Relaxed structures: F-43m NbRuSb(100) on Ibam SiSe2(010)

2 cells of NbRuSb(100) on 1 of SiSe2(010), with [001] along [001]; the film is strained by −2.3% and −4.9% in the plane and +3.6% along its normal. The learned potential PET-MAD placed the film on the substrate, for up to three pairs of terminations. DFT then relaxed up to 6 Å on each side of the interface, with the rest of the substrate held and the rest of the film rigid, and the same atoms of each slab alone.

The interface (16 Nb, 16 Ru, 16 Sb, 16 Se and 8 Si atoms), relaxed in r2SCAN+rVV10:
72
Lattice="5.8508 0 0 0 6.0077 0 0 0 57.6" pbc="T T F"
Se 2.925 1.771 7.237
Se 5.848 4.267 7.246
Si 1.46 3.014 8.463
Si 4.387 3.014 8.466
Se 0 1.739 9.667
Se 2.922 4.278 9.676
Se 2.925 1.283 12.13
Se 0 4.725 12.13
Si 1.463 0 13.326
Si 4.388 0 13.326
Se 0 1.283 14.522
Se 2.925 4.725 14.522
Se 2.925 1.721 16.951
Se 0 4.287 16.951
Si 1.463 3.004 18.147
Si 4.388 3.004 18.147
Se 0 1.721 19.343
Se 2.925 4.287 19.343
Se 2.913 1.152 21.718
Se 5.79 4.864 21.718
Si 1.424 0.008 23.023
Si 4.35 0.002 23.059
Se 0.148 1.615 24.127
Se 2.697 4.408 24.128
Ru 4.349 0.007 25.305
Sb 2.857 1.567 26.745
Sb 5.839 4.456 26.744
Nb 0.033 1.547 26.839
Nb 2.812 4.476 26.839
Ru 1.422 0.008 28.417
Ru 4.347 3.012 28.424
Nb 2.884 1.513 29.99
Sb 5.811 1.51 30.007
Sb 2.883 4.513 30.007
Nb 5.81 4.511 29.99
Ru 4.347 0.008 31.59
Ru 1.421 3.011 31.59
Sb 2.882 1.509 33.182
Nb 5.809 1.511 33.182
Nb 2.884 4.515 33.182
Sb 5.807 4.513 33.182
Ru 1.421 0.008 34.774
Ru 4.347 3.011 34.774
Nb 2.884 1.511 36.367
Sb 5.807 1.509 36.367
Sb 2.882 4.513 36.367
Nb 5.809 4.515 36.367
Ru 4.347 0.008 37.959
Ru 1.421 3.011 37.959
Sb 2.882 1.509 39.551
Nb 5.809 1.511 39.551
Nb 2.884 4.515 39.551
Sb 5.807 4.513 39.551
Ru 1.421 0.008 41.143
Ru 4.347 3.011 41.143
Nb 2.884 1.511 42.736
Sb 5.807 1.509 42.735
Sb 2.882 4.513 42.735
Nb 5.809 4.515 42.736
Ru 4.347 0.008 44.328
Ru 1.421 3.011 44.328
Sb 2.878 1.513 45.888
Nb 5.803 1.507 45.93
Nb 2.892 4.524 45.93
Sb 5.815 4.515 45.887
Ru 1.422 0.011 47.494
Ru 4.346 3.014 47.481
Nb 2.776 1.629 48.966
Nb 0.063 4.403 48.962
Sb 5.619 1.319 49.285
Sb 3.072 4.71 49.282
Ru 1.418 3.018 50.384

The strained slab of F-43m NbRuSb(100) alone (16 Nb, 16 Ru and 16 Sb atoms), relaxed in r2SCAN+rVV10:
48
Lattice="5.8508 0 0 0 6.0077 0 0 0 38.4" pbc="T T F"
Ru 4.344 0.01 6.751
Sb 2.692 1.695 7.877
Sb 0.143 4.328 7.877
Nb 5.705 1.391 8.169
Nb 2.98 4.63 8.168
Ru 1.418 0.007 9.666
Ru 4.343 3.011 9.656
Nb 2.879 1.514 11.209
Nb 5.809 4.507 11.209
Sb 5.806 1.512 11.263
Sb 2.881 4.509 11.263
Ru 4.344 0.006 12.83
Ru 1.419 3.01 12.83
Sb 2.879 1.508 14.422
Nb 5.807 1.51 14.423
Nb 2.881 4.513 14.423
Sb 5.804 4.511 14.422
Ru 1.419 0.006 16.015
Ru 4.344 3.01 16.015
Nb 2.881 1.51 17.607
Sb 5.804 1.508 17.607
Sb 2.879 4.511 17.607
Nb 5.807 4.513 17.607
Ru 4.344 0.006 19.199
Ru 1.419 3.01 19.199
Sb 2.879 1.508 20.791
Nb 5.807 1.51 20.792
Nb 2.881 4.513 20.792
Sb 5.804 4.511 20.791
Ru 1.419 0.006 22.384
Ru 4.344 3.01 22.384
Nb 2.881 1.51 23.976
Sb 5.804 1.508 23.976
Sb 2.879 4.511 23.976
Nb 5.807 4.513 23.976
Ru 4.344 0.006 25.568
Ru 1.419 3.01 25.568
Sb 2.876 1.511 27.128
Sb 5.812 4.513 27.128
Nb 5.801 1.505 27.17
Nb 2.89 4.522 27.17
Ru 1.419 0.009 28.735
Ru 4.344 3.012 28.721
Nb 2.774 1.628 30.206
Nb 0.06 4.401 30.203
Sb 5.616 1.317 30.526
Sb 3.069 4.708 30.523
Ru 1.416 3.016 31.624
